Relaxed structures from a DFT study of the C vacancy at the C core of the basal 30° Shockley partial in SiC (P63mc)

They can include metastable forms and reference structures, such as a clean host or a free molecule. Learned potentials proposed many of the starting structures, and made any amorphous part.

The defect in the dipole's cell (C447Si448, charge -1, net moment 1 μB), relaxed in r2SCAN:
895
Lattice="19.1785 -20.1684 -0.681 18.2296 20.1684 0.7312 0 0 12.3107" pbc="T T T"
C 15.37 -0.329 0.049
C 19.051 -2.833 0.148
Si 20.815 -2.2 0.126
Si 11.78 0.265 0.097
C 17.27 -17.956 0.193
Si 20.84 -17.335 0.198
C 20.895 -5.354 0.238
Si 19.102 -4.727 0.223
C 24.432 -2.801 0.181
Si 15.472 -2.215 0.174
Si 26.208 -2.138 0.195
C 15.553 -15.432 0.285
C 20.889 -15.443 0.251
Si 19.116 -14.809 0.26
C 19.142 -12.913 0.29
C 24.501 -12.928 0.316
Si 15.584 -12.283 0.323
Si 20.927 -12.291 0.291
C 15.59 -10.398 0.321
C 20.932 -10.399 0.301
Si 17.367 -9.768 0.3
Si 22.715 -9.766 0.322
C 17.358 -7.876 0.28
C 22.706 -7.863 0.315
Si 15.576 -7.252 0.295
Si 20.917 -7.245 0.281
C 15.554 -5.369 0.264
Si 13.768 -4.739 0.303
Si 24.472 -4.698 0.276
C 13.721 -2.852 0.252
C 13.805 -12.899 0.363
C 10.257 -10.384 0.427
C 26.288 -10.408 0.384
Si 12.035 -9.762 0.374
C 12.03 -7.881 0.354
Si 10.254 -7.26 0.413
Si 26.284 -7.215 0.391
C 10.25 -5.387 0.421
C 26.28 -5.301 0.357
C 10.214 -0.461 0.418
Si 28.071 -9.773 0.451
C 28.066 -7.859 0.477
Si 8.476 -4.771 0.514
Si 29.894 -4.7 0.543
Si 10.222 -2.244 0.456
C 31.672 -5.352 0.597
C 8.472 -2.907 0.578
C 29.939 -2.802 0.604
C 3.213 -2.846 0.674
Si 4.994 -2.222 0.664
Si 31.753 -2.192 0.691
Si 8.643 0.251 0.739
C 5.074 -0.33 0.756
C 31.88 -0.296 0.838
Si 3.329 0.309 0.781
Si 35.421 0.321 0.84
Si 30.143 0.345 0.91
C 3.428 2.2 0.877
C 8.819 2.137 1.016
C 30.203 2.244 1.025
Si 7.046 2.79 0.951
Si 33.741 2.847 0.962
C 7.084 4.689 1.003
Si 5.305 5.336 0.969
Si 7.114 7.853 1.041
Si 28.481 2.974 1.141
Si 10.698 5.284 1.123
Si 32.018 5.379 1.069
C 10.691 7.205 1.124
C 28.492 4.83 1.162
Si 26.711 5.424 1.239
C 26.709 7.301 1.231
Si 12.472 7.847 1.204
Si 28.488 7.912 1.172
C 12.464 9.751 1.215
Si 24.927 10.404 1.229
C 24.927 12.283 1.226
Si 12.471 12.921 1.248
C 25 2.253 1.313
Si 12.527 2.777 1.346
C 12.502 4.681 1.256
C 23.184 4.754 1.319
Si 16.077 5.347 1.321
Si 21.405 5.373 1.339
C 16.054 7.245 1.28
C 21.385 7.265 1.308
Si 17.828 7.875 1.302
Si 23.155 7.899 1.284
C 17.818 9.765 1.292
C 23.15 9.777 1.267
Si 14.248 10.387 1.261
Si 19.596 10.399 1.293
C 14.252 12.289 1.283
C 19.602 12.292 1.302
Si 17.826 12.914 1.31
Si 23.157 12.91 1.274
C 17.85 14.804 1.343
C 23.17 14.789 1.308
Si 16.08 15.438 1.341
Si 21.408 15.431 1.343
Si 25.074 0.353 1.434
C 14.352 2.189 1.416
C 19.709 2.216 1.421
Si 17.919 2.835 1.418
Si 23.225 2.866 1.368
C 17.868 4.725 1.352
C 16.13 17.334 1.403
Si 17.921 17.963 1.421
C 23.344 -0.298 1.521
Si 19.803 0.32 1.522
C 18.001 19.859 1.499
C 18.054 -0.321 1.555
Si 14.474 0.292 1.591
C 19.931 -17.959 1.723
Si 18.168 -17.328 1.741
C 16.389 -2.843 1.715
C 21.73 -2.823 1.688
Si 18.144 -2.209 1.672
Si 23.5 -2.182 1.684
C 12.737 -0.356 1.681
C 18.216 -15.438 1.794
Si 16.447 -14.803 1.824
Si 21.792 -14.815 1.8
C 21.818 -12.915 1.829
Si 18.252 -12.288 1.834
C 18.259 -10.4 1.837
Si 20.038 -9.768 1.837
C 14.696 -7.881 1.844
C 20.029 -7.872 1.822
Si 18.245 -7.251 1.812
C 18.223 -5.363 1.774
C 23.581 -5.336 1.817
Si 16.435 -4.735 1.784
Si 21.781 -4.719 1.771
C 27.206 -2.722 1.815
Si 12.834 -2.23 1.804
C 16.471 -12.91 1.853
Si 12.924 -12.269 1.913
Si 23.607 -12.296 1.852
C 12.927 -10.392 1.904
C 23.61 -10.398 1.869
Si 14.703 -9.768 1.865
Si 25.395 -9.764 1.914
C 25.388 -7.851 1.919
Si 12.916 -7.262 1.881
Si 23.597 -7.233 1.859
C 12.902 -5.387 1.864
Si 27.19 -4.656 1.903
Si 9.365 -9.765 1.973
C 9.363 -7.889 1.96
Si 7.587 -7.272 2.026
Si 28.965 -7.227 2.034
Si 11.125 -4.763 1.956
C 11.095 -2.884 1.988
C 7.591 -5.403 2.056
C 28.974 -5.319 2.051
Si 5.833 -4.749 2.115
Si 7.64 -2.245 2.145
Si 29.051 -2.16 2.144
Si 32.58 -4.723 2.161
C 5.857 -2.861 2.182
C 32.63 -2.825 2.229
Si 2.344 -2.209 2.224
Si 34.43 -2.201 2.269
C 7.729 -0.357 2.271
C 2.418 -0.314 2.3
Si 0.668 0.318 2.321
Si 5.985 0.29 2.312
Si 27.636 0.551 2.346
C 34.52 -0.305 2.368
Si 32.763 0.331 2.403
Si 4.339 2.822 2.438
C 29.274 -0.293 2.455
C 6.109 2.181 2.457
C 32.846 2.221 2.497
C 4.39 4.716 2.492
Si 9.774 2.72 2.62
Si 31.093 2.864 2.566
C 9.792 4.645 2.631
C 31.126 4.753 2.614
Si 8.002 5.304 2.563
C 8.008 7.219 2.587
C 27.621 2.37 2.704
Si 29.371 5.423 2.694
C 29.377 7.3 2.703
Si 9.794 7.843 2.653
C 9.787 9.752 2.68
Si 11.569 10.389 2.745
Si 25.853 2.92 2.823
C 25.829 4.793 2.796
Si 13.397 5.326 2.794
Si 24.055 5.399 2.843
C 13.377 7.23 2.758
C 18.722 7.255 2.847
C 24.044 7.283 2.82
Si 15.154 7.864 2.808
Si 20.494 7.884 2.844
Si 25.818 7.908 2.777
C 15.144 9.758 2.806
C 20.486 9.77 2.83
C 25.816 9.781 2.759
Si 16.925 10.393 2.829
Si 22.262 10.403 2.811
C 11.569 12.299 2.772
C 16.93 12.29 2.844
C 22.265 12.289 2.815
Si 15.151 12.914 2.831
Si 20.494 12.915 2.842
C 11.606 2.132 2.881
C 22.36 2.23 2.926
Si 15.245 2.822 2.939
Si 20.579 2.847 2.946
C 15.196 4.714 2.862
C 20.53 4.736 2.889
Si 18.747 5.36 2.884
C 15.176 14.807 2.864
C 20.513 14.8 2.875
Si 18.747 15.435 2.892
C 26.055 -0.247 2.988
Si 22.447 0.335 3.039
C 17.048 2.208 2.968
C 18.79 17.329 2.951
C 15.433 -0.333 3.12
C 20.702 -0.311 3.082
Si 17.163 0.312 3.08
C 19.05 -2.834 3.227
Si 15.498 -2.22 3.248
Si 20.813 -2.199 3.205
Si 11.782 0.238 3.233
C 17.27 -17.955 3.271
Si 20.835 -17.332 3.277
C 20.886 -15.441 3.33
Si 19.114 -14.808 3.339
C 15.567 -5.377 3.341
C 20.895 -5.354 3.317
Si 19.102 -4.728 3.301
C 13.758 -2.871 3.324
C 24.448 -2.788 3.258
Si 26.235 -2.118 3.278
C 15.553 -15.432 3.363
C 13.806 -12.9 3.441
C 19.14 -12.912 3.369
C 24.5 -12.925 3.393
Si 15.585 -12.285 3.401
Si 20.926 -12.29 3.37
C 15.592 -10.402 3.399
C 20.932 -10.399 3.38
Si 17.369 -9.771 3.378
Si 22.714 -9.766 3.401
C 12.033 -7.891 3.432
C 17.363 -7.879 3.358
C 22.705 -7.864 3.394
Si 15.583 -7.259 3.372
Si 20.917 -7.245 3.36
C 26.282 -5.301 3.434
Si 13.786 -4.756 3.378
Si 24.478 -4.691 3.353
C 10.255 -10.384 3.505
C 26.288 -10.406 3.463
Si 12.036 -9.769 3.451
Si 28.071 -9.773 3.529
Si 10.251 -7.283 3.489
Si 26.285 -7.215 3.468
C 10.245 -5.422 3.499
C 28.067 -7.858 3.554
Si 8.475 -4.787 3.59
Si 29.892 -4.701 3.626
Si 10.234 -2.322 3.594
C 31.671 -5.351 3.676
C 8.471 -2.917 3.658
C 3.209 -2.846 3.748
C 29.935 -2.804 3.694
Si 4.988 -2.22 3.735
Si 31.747 -2.187 3.776
C 5.053 -0.327 3.823
C 31.86 -0.293 3.934
Si 3.316 0.312 3.852
Si 8.579 0.255 3.86
Si 35.423 0.322 3.919
Si 30.102 0.353 4.005
C 3.421 2.203 3.957
Si 7.035 2.798 4.03
Si 33.741 2.848 4.04
Si 5.301 5.34 4.046
C 10.216 -0.509 4.14
C 8.811 2.135 4.094
C 30.206 2.242 4.109
C 7.082 4.693 4.08
Si 32.019 5.378 4.147
Si 7.113 7.855 4.12
Si 28.475 2.93 4.228
C 28.487 4.806 4.244
Si 10.702 5.291 4.196
C 10.693 7.21 4.202
C 12.507 4.686 4.322
Si 26.713 5.418 4.318
C 26.71 7.297 4.309
Si 12.474 7.85 4.281
Si 28.487 7.912 4.25
C 12.465 9.752 4.293
C 23.149 9.776 4.344
Si 14.248 10.388 4.339
Si 24.926 10.402 4.306
C 24.927 12.281 4.304
Si 12.471 12.921 4.326
Si 23.157 12.909 4.35
C 25 2.262 4.388
Si 12.54 2.788 4.405
Si 23.225 2.866 4.443
C 17.869 4.727 4.431
C 23.184 4.754 4.397
Si 16.079 5.349 4.399
Si 21.405 5.373 4.416
C 16.054 7.246 4.358
C 21.385 7.265 4.385
Si 17.828 7.875 4.38
Si 23.154 7.898 4.361
C 17.818 9.765 4.37
Si 19.596 10.398 4.371
C 14.252 12.29 4.36
C 19.602 12.291 4.38
Si 17.826 12.914 4.388
C 17.85 14.804 4.421
C 23.168 14.789 4.382
Si 16.08 15.437 4.419
Si 21.406 15.431 4.419
Si 25.113 0.37 4.495
C 14.366 2.192 4.481
C 19.712 2.216 4.501
Si 17.922 2.837 4.496
C 16.13 17.333 4.48
Si 17.92 17.964 4.5
C 18.062 -0.319 4.642
C 23.364 -0.289 4.582
Si 14.544 0.295 4.635
Si 19.807 0.32 4.606
C 18.002 19.859 4.58
C 12.852 -0.367 4.701
C 19.932 -17.96 4.804
Si 18.168 -17.329 4.82
Si 21.782 -4.717 4.848
C 16.393 -2.844 4.8
C 21.733 -2.82 4.764
Si 18.148 -2.208 4.755
Si 23.504 -2.174 4.757
C 18.216 -15.439 4.873
Si 16.447 -14.803 4.903
Si 21.792 -14.814 4.879
C 16.47 -12.91 4.933
C 21.818 -12.915 4.907
Si 18.252 -12.289 4.913
Si 23.608 -12.298 4.931
C 18.259 -10.401 4.917
C 23.61 -10.399 4.948
Si 14.707 -9.773 4.943
Si 20.039 -9.769 4.916
C 14.705 -7.891 4.921
C 20.03 -7.873 4.901
Si 18.246 -7.251 4.891
Si 23.597 -7.233 4.936
C 12.928 -5.417 4.94
C 18.224 -5.364 4.854
C 23.582 -5.336 4.891
Si 16.438 -4.736 4.864
C 27.197 -2.732 4.896
Si 12.877 -2.258 4.863
Si 12.924 -12.269 4.991
C 12.928 -10.393 4.984
Si 25.395 -9.765 4.993
C 9.363 -7.888 5.045
C 25.388 -7.85 4.997
Si 12.928 -7.281 4.958
Si 11.153 -4.832 5.02
Si 27.188 -4.66 4.981
C 11.17 -3.005 5.025
Si 9.365 -9.765 5.055
Si 7.586 -7.275 5.105
Si 28.964 -7.229 5.112
C 7.586 -5.406 5.131
C 28.972 -5.323 5.13
Si 5.826 -4.755 5.19
Si 32.582 -4.724 5.238
Si 7.602 -2.251 5.21
Si 29.022 -2.148 5.223
C 5.838 -2.871 5.252
C 32.635 -2.828 5.305
Si 2.348 -2.209 5.302
Si 34.432 -2.201 5.346
C 7.616 -0.361 5.326
C 2.428 -0.314 5.386
C 34.527 -0.306 5.444
Si 0.672 0.317 5.403
Si 5.93 0.297 5.388
C 29.162 -0.262 5.516
Si 32.774 0.332 5.473
C 6.102 2.185 5.535
Si 4.336 2.827 5.517
C 32.849 2.222 5.574
Si 31.097 2.866 5.641
C 4.389 4.718 5.57
Si 8.007 5.302 5.639
Si 9.804 2.729 5.686
C 9.8 4.647 5.704
C 31.127 4.755 5.691
C 8.01 7.217 5.665
Si 9.795 7.842 5.732
C 27.592 2.374 5.778
Si 29.372 5.425 5.763
C 13.376 7.229 5.835
C 29.377 7.301 5.778
C 9.788 9.751 5.758
C 25.816 9.781 5.837
Si 11.569 10.389 5.823
C 10.252 -0.51 5.889
C 11.649 2.154 5.938
Si 25.838 2.93 5.898
C 15.195 4.715 5.939
C 25.823 4.799 5.876
Si 13.396 5.325 5.871
Si 24.052 5.402 5.921
C 18.722 7.255 5.925
C 24.043 7.285 5.898
Si 15.154 7.864 5.886
Si 20.494 7.884 5.922
Si 25.818 7.907 5.854
C 15.144 9.758 5.883
C 20.486 9.77 5.908
Si 16.925 10.393 5.907
Si 22.262 10.403 5.889
C 11.569 12.298 5.85
C 16.93 12.29 5.922
C 22.266 12.29 5.892
Si 15.152 12.913 5.909
Si 20.494 12.915 5.92
C 15.177 14.806 5.942
C 25.948 -0.284 6.044
C 17.047 2.208 6.045
C 22.363 2.23 6.004
Si 15.245 2.824 6.014
Si 20.581 2.847 6.025
C 20.531 4.736 5.967
Si 18.747 5.36 5.963
C 20.514 14.801 5.953
Si 18.748 15.436 5.97
C 18.792 17.33 6.029
Si 11.889 0.263 6.149
Si 22.459 0.336 6.111
Si 27.59 0.555 6.14
C 15.426 -0.329 6.206
C 20.711 -0.31 6.162
Si 17.162 0.312 6.165
C 19.053 -2.833 6.308
C 24.432 -2.801 6.337
Si 15.496 -2.215 6.332
Si 20.817 -2.199 6.284
Si 26.208 -2.137 6.35
C 17.269 -17.956 6.35
Si 20.84 -17.336 6.357
C 15.552 -15.432 6.442
C 20.89 -15.444 6.408
Si 19.116 -14.81 6.418
C 19.142 -12.913 6.447
Si 20.928 -12.292 6.449
C 17.361 -7.877 6.437
Si 20.918 -7.245 6.438
C 15.562 -5.373 6.421
C 20.896 -5.354 6.394
Si 19.104 -4.727 6.38
Si 24.472 -4.698 6.431
C 13.749 -2.862 6.413
C 13.805 -12.9 6.52
C 24.504 -12.933 6.471
Si 15.585 -12.284 6.481
C 15.591 -10.4 6.48
C 20.933 -10.4 6.459
C 26.289 -10.409 6.541
Si 12.036 -9.766 6.531
Si 17.368 -9.769 6.457
Si 22.715 -9.767 6.48
C 12.032 -7.885 6.511
C 22.706 -7.864 6.472
Si 15.58 -7.255 6.451
Si 26.284 -7.215 6.547
C 26.28 -5.301 6.513
Si 13.78 -4.748 6.459
Si 10.25 -2.304 6.489
C 10.257 -10.386 6.585
Si 28.071 -9.774 6.607
C 28.066 -7.859 6.632
Si 10.252 -7.273 6.577
C 10.249 -5.403 6.583
Si 8.477 -4.782 6.654
Si 29.894 -4.7 6.699
C 8.485 -2.911 6.696
C 31.672 -5.352 6.753
C 3.213 -2.846 6.827
C 29.939 -2.802 6.759
Si 4.994 -2.223 6.814
Si 31.752 -2.192 6.846
Si 8.686 0.235 6.771
C 5.077 -0.332 6.924
Si 3.331 0.308 6.946
C 31.879 -0.296 6.993
Si 35.42 0.321 6.998
C 3.43 2.199 7.038
Si 30.142 0.345 7.066
Si 7.063 2.774 7.1
Si 33.74 2.847 7.118
Si 5.31 5.328 7.123
C 8.859 2.106 7.15
C 30.203 2.244 7.181
C 7.095 4.675 7.155
Si 32.018 5.378 7.225
Si 7.115 7.851 7.199
Si 28.481 2.974 7.297
C 28.492 4.83 7.318
Si 10.7 5.284 7.279
C 10.691 7.204 7.281
Si 28.488 7.911 7.328
C 12.505 4.687 7.403
Si 26.711 5.424 7.395
C 16.053 7.246 7.436
C 26.709 7.3 7.387
Si 12.473 7.847 7.36
Si 23.154 7.898 7.439
C 12.464 9.75 7.371
C 17.818 9.765 7.448
C 23.149 9.777 7.423
Si 14.248 10.387 7.416
Si 19.596 10.398 7.449
Si 24.926 10.402 7.385
C 14.252 12.289 7.438
C 24.927 12.281 7.383
Si 12.471 12.92 7.404
Si 23.157 12.909 7.429
C 25 2.253 7.469
Si 12.544 2.791 7.483
Si 23.225 2.866 7.524
C 17.867 4.726 7.509
C 23.184 4.754 7.476
Si 16.077 5.348 7.478
Si 21.405 5.373 7.495
C 21.385 7.265 7.464
Si 17.828 7.875 7.458
C 19.602 12.291 7.458
Si 17.826 12.914 7.466
C 17.85 14.804 7.499
C 23.169 14.789 7.461
Si 16.079 15.437 7.497
Si 21.408 15.43 7.497
Si 25.074 0.353 7.59
C 14.361 2.195 7.557
C 19.709 2.216 7.579
Si 17.919 2.836 7.575
C 16.129 17.333 7.559
Si 17.92 17.963 7.578
C 12.754 -0.343 7.743
C 18.056 -0.319 7.724
C 23.345 -0.297 7.678
Si 14.494 0.304 7.708
Si 19.805 0.321 7.686
C 17.999 19.859 7.659
C 21.731 -2.823 7.846
Si 18.146 -2.207 7.835
Si 23.501 -2.182 7.841
C 19.933 -17.961 7.881
Si 18.169 -17.329 7.897
C 18.222 -5.362 7.931
Si 16.435 -4.732 7.943
Si 21.781 -4.718 7.927
C 16.389 -2.84 7.88
Si 12.832 -2.217 7.935
C 18.217 -15.439 7.951
Si 16.448 -14.803 7.98
Si 21.801 -14.822 7.956
C 16.471 -12.91 8.011
C 21.823 -12.921 7.985
Si 18.253 -12.289 7.991
Si 23.613 -12.305 8.009
C 18.259 -10.4 7.995
C 23.612 -10.404 8.026
Si 14.699 -9.762 8.021
Si 20.038 -9.768 7.993
C 14.69 -7.872 7.999
C 20.029 -7.872 7.978
Si 12.907 -7.248 8.036
Si 18.244 -7.25 7.969
Si 23.597 -7.233 8.015
C 12.886 -5.36 8.018
C 23.581 -5.336 7.973
C 27.206 -2.722 7.97
Si 12.923 -12.268 8.07
C 12.926 -10.39 8.062
Si 9.365 -9.764 8.133
Si 25.395 -9.766 8.07
C 9.362 -7.887 8.122
C 25.388 -7.852 8.075
Si 11.103 -4.719 8.106
Si 27.19 -4.656 8.058
C 11.057 -2.786 8.109
Si 7.588 -7.269 8.181
Si 28.965 -7.227 8.189
C 7.594 -5.397 8.206
C 28.975 -5.32 8.206
Si 5.834 -4.752 8.266
Si 32.58 -4.723 8.316
C 5.862 -2.864 8.324
Si 7.649 -2.27 8.273
Si 29.051 -2.16 8.299
C 32.63 -2.825 8.385
Si 2.349 -2.21 8.38
Si 34.43 -2.201 8.425
C 7.847 -0.393 8.371
C 2.422 -0.316 8.46
C 34.519 -0.306 8.524
Si 0.67 0.317 8.479
Si 6.056 0.271 8.455
Si 27.636 0.551 8.502
C 29.274 -0.293 8.61
Si 32.762 0.33 8.559
C 6.144 2.157 8.609
Si 4.361 2.807 8.594
C 4.404 4.702 8.647
C 32.845 2.221 8.652
Si 31.093 2.864 8.722
Si 8.012 5.288 8.72
C 8.011 7.208 8.743
Si 9.807 2.693 8.772
C 9.797 4.625 8.786
C 31.126 4.753 8.77
Si 29.371 5.423 8.849
Si 9.794 7.839 8.81
C 9.787 9.749 8.835
C 27.621 2.37 8.86
C 13.376 7.228 8.914
C 29.377 7.3 8.859
Si 25.819 7.908 8.932
C 25.816 9.782 8.916
Si 11.569 10.387 8.901
C 11.568 12.297 8.928
C 11.639 2.154 9.017
Si 25.853 2.92 8.979
C 15.192 4.713 9.018
C 20.529 4.736 9.045
C 25.829 4.793 8.952
Si 13.393 5.324 8.952
Si 18.746 5.36 9.041
Si 24.056 5.399 8.998
C 18.722 7.255 9.003
C 24.045 7.284 8.976
Si 15.153 7.863 8.964
Si 20.494 7.884 9
C 15.143 9.757 8.961
C 20.486 9.77 8.986
Si 16.924 10.393 8.984
Si 22.262 10.403 8.966
C 16.93 12.29 8.999
C 22.266 12.29 8.97
Si 15.151 12.913 8.987
Si 20.494 12.915 8.998
C 15.176 14.807 9.02
C 20.514 14.801 9.031
Si 18.748 15.435 9.048
C 26.056 -0.247 9.143
C 17.038 2.207 9.124
C 22.358 2.23 9.082
Si 15.236 2.822 9.096
Si 20.578 2.848 9.103
C 18.793 17.329 9.106
C 20.701 -0.311 9.242
Si 11.807 0.253 9.242
Si 17.137 0.312 9.24
Si 22.446 0.335 9.197
C 15.384 -0.326 9.278
C 17.27 -17.956 9.427
Si 20.844 -17.338 9.431
C 19.049 -2.833 9.387
C 24.449 -2.788 9.413
Si 15.476 -2.213 9.405
Si 20.813 -2.199 9.363
Si 26.236 -2.118 9.434
C 15.553 -15.432 9.518
C 20.892 -15.446 9.484
Si 19.118 -14.811 9.494
C 19.143 -12.914 9.524
C 24.509 -12.942 9.549
Si 20.929 -12.293 9.525
C 20.932 -10.401 9.535
Si 17.366 -9.767 9.533
C 17.356 -7.874 9.513
C 22.705 -7.865 9.549
Si 15.575 -7.249 9.528
Si 20.917 -7.245 9.515
C 15.553 -5.365 9.496
C 20.895 -5.354 9.473
Si 13.769 -4.732 9.535
Si 19.101 -4.727 9.458
Si 24.479 -4.692 9.508
C 13.723 -2.844 9.48
C 13.806 -12.899 9.597
Si 15.584 -12.282 9.557
C 15.589 -10.396 9.555
C 26.289 -10.411 9.618
Si 12.034 -9.76 9.607
Si 22.715 -9.768 9.556
C 12.028 -7.877 9.587
Si 10.251 -7.26 9.645
Si 26.285 -7.215 9.623
C 10.242 -5.386 9.65
C 26.282 -5.302 9.589
C 10.256 -10.382 9.662
Si 28.071 -9.775 9.684
C 28.067 -7.859 9.709
Si 8.472 -4.771 9.746
Si 10.154 -2.131 9.726
C 31.671 -5.352 9.831
Si 29.892 -4.702 9.781
C 8.447 -2.909 9.81
C 29.935 -2.804 9.849
C 3.22 -2.846 9.901
Si 5.005 -2.225 9.888
Si 31.747 -2.187 9.931
C 5.096 -0.334 9.963
Si 8.764 0.066 10.038
Si 3.342 0.306 10
C 31.859 -0.293 10.09
Si 35.423 0.321 10.074
C 3.435 2.196 10.109
Si 30.102 0.353 10.161
Si 7.087 2.729 10.186
Si 33.741 2.848 10.195
C 7.111 4.649 10.236
Si 5.32 5.314 10.202
C 8.906 2.023 10.251
C 30.205 2.242 10.265
Si 32.019 5.379 10.302
Si 7.117 7.849 10.276
Si 28.475 2.93 10.383
C 28.487 4.806 10.399
Si 10.699 5.281 10.357
C 10.691 7.203 10.357
Si 12.472 7.846 10.438
Si 28.487 7.914 10.406
C 12.464 9.75 10.448
C 25 2.263 10.543
C 12.502 4.683 10.482
Si 26.713 5.419 10.473
C 16.053 7.244 10.514
C 21.385 7.266 10.541
C 26.711 7.298 10.464
Si 17.827 7.875 10.535
Si 23.155 7.899 10.516
C 17.817 9.764 10.525
C 23.15 9.778 10.5
Si 14.247 10.387 10.494
Si 19.596 10.398 10.526
Si 24.927 10.405 10.462
C 14.252 12.289 10.516
C 19.602 12.291 10.536
C 24.928 12.285 10.459
Si 12.471 12.92 10.482
Si 17.826 12.914 10.544
Si 23.158 12.911 10.505
C 23.172 14.791 10.537
C 14.349 2.192 10.64
Si 12.532 2.784 10.573
Si 23.225 2.867 10.599
C 17.866 4.725 10.587
C 23.184 4.755 10.552
Si 16.075 5.346 10.556
Si 21.405 5.374 10.572
C 17.85 14.804 10.576
Si 16.08 15.437 10.574
Si 21.41 15.431 10.574
C 16.131 17.333 10.636
C 23.365 -0.289 10.738
Si 25.114 0.37 10.65
C 19.705 2.215 10.656
Si 17.914 2.834 10.654
Si 17.922 17.963 10.655
C 18.001 19.858 10.735
C 18.04 -0.32 10.798
Si 14.453 0.298 10.792
Si 19.794 0.32 10.761
C 21.734 -2.821 10.919
Si 18.137 -2.208 10.91
Si 23.505 -2.174 10.913
C 12.704 -0.346 10.858
C 19.935 -17.961 10.956
Si 18.17 -17.33 10.974
C 18.217 -15.439 11.027
Si 21.797 -14.818 11.032
Si 18.242 -7.249 11.046
C 18.218 -5.361 11.008
C 23.582 -5.336 11.046
Si 16.429 -4.731 11.019
Si 21.783 -4.717 11.003
C 16.377 -2.839 10.954
Si 12.819 -2.224 11.022
Si 16.448 -14.803 11.057
C 16.471 -12.909 11.087
C 21.821 -12.918 11.062
Si 12.924 -12.266 11.145
Si 18.253 -12.288 11.067
Si 23.611 -12.303 11.084
C 12.926 -10.388 11.138
C 18.258 -10.4 11.071
C 23.611 -10.402 11.101
Si 14.701 -9.763 11.098
Si 20.038 -9.768 11.07
Si 25.395 -9.766 11.146
C 14.692 -7.875 11.076
C 20.027 -7.871 11.055
Si 12.912 -7.252 11.114
Si 23.598 -7.233 11.091
C 12.895 -5.374 11.093
Si 27.188 -4.66 11.136
C 27.198 -2.732 11.051
Si 9.366 -9.759 11.209
C 9.365 -7.879 11.196
C 25.388 -7.851 11.152
Si 11.115 -4.743 11.168
C 11.084 -2.866 11.179
Si 7.588 -7.267 11.261
Si 28.964 -7.229 11.267
C 7.59 -5.398 11.291
C 28.972 -5.324 11.285
Si 5.829 -4.754 11.349
Si 32.582 -4.725 11.393
C 5.839 -2.873 11.416
Si 7.606 -2.254 11.392
Si 29.022 -2.148 11.378
C 32.635 -2.828 11.46
Si 2.354 -2.21 11.456
Si 34.433 -2.201 11.501
C 7.668 -0.378 11.502
C 2.437 -0.315 11.531
Si 5.97 0.284 11.534
C 34.526 -0.306 11.598
Si 0.677 0.316 11.553
Si 32.774 0.332 11.628
C 29.162 -0.262 11.671
C 6.118 2.171 11.687
C 32.849 2.222 11.729
Si 4.35 2.818 11.668
C 4.396 4.71 11.724
Si 31.097 2.866 11.796
C 31.127 4.755 11.846
Si 8.011 5.291 11.797
C 8.01 7.211 11.82
C 27.592 2.374 11.933
Si 9.81 2.698 11.863
C 9.798 4.633 11.862
Si 29.372 5.426 11.918
C 29.378 7.302 11.933
Si 9.794 7.839 11.887
C 9.787 9.75 11.913
C 25.823 4.8 12.031
Si 13.391 5.32 12.031
C 13.375 7.226 11.992
Si 15.153 7.862 12.041
Si 25.819 7.91 12.009
C 15.143 9.757 12.039
C 25.817 9.784 11.992
Si 11.569 10.387 11.978
Si 22.262 10.404 12.044
C 11.568 12.297 12.005
C 22.267 12.291 12.048
C 11.639 2.157 12.113
Si 25.839 2.931 12.053
C 15.19 4.711 12.097
C 20.53 4.736 12.122
Si 18.747 5.36 12.117
Si 24.052 5.403 12.076
C 18.723 7.255 12.08
C 24.044 7.286 12.053
Si 20.494 7.885 12.078
C 20.486 9.77 12.063
Si 16.924 10.392 12.062
C 16.93 12.29 12.077
Si 15.152 12.913 12.065
Si 20.495 12.915 12.075
C 15.177 14.806 12.097
C 20.515 14.801 12.108
Si 18.749 15.436 12.125
C 25.949 -0.285 12.199
C 17.035 2.206 12.203
C 22.362 2.23 12.158
Si 15.232 2.817 12.177
Si 20.579 2.847 12.179
C 18.795 17.33 12.183
C 20.708 -0.312 12.312
Si 17.127 0.31 12.317
Si 22.457 0.335 12.264
Si 27.59 0.555 12.296
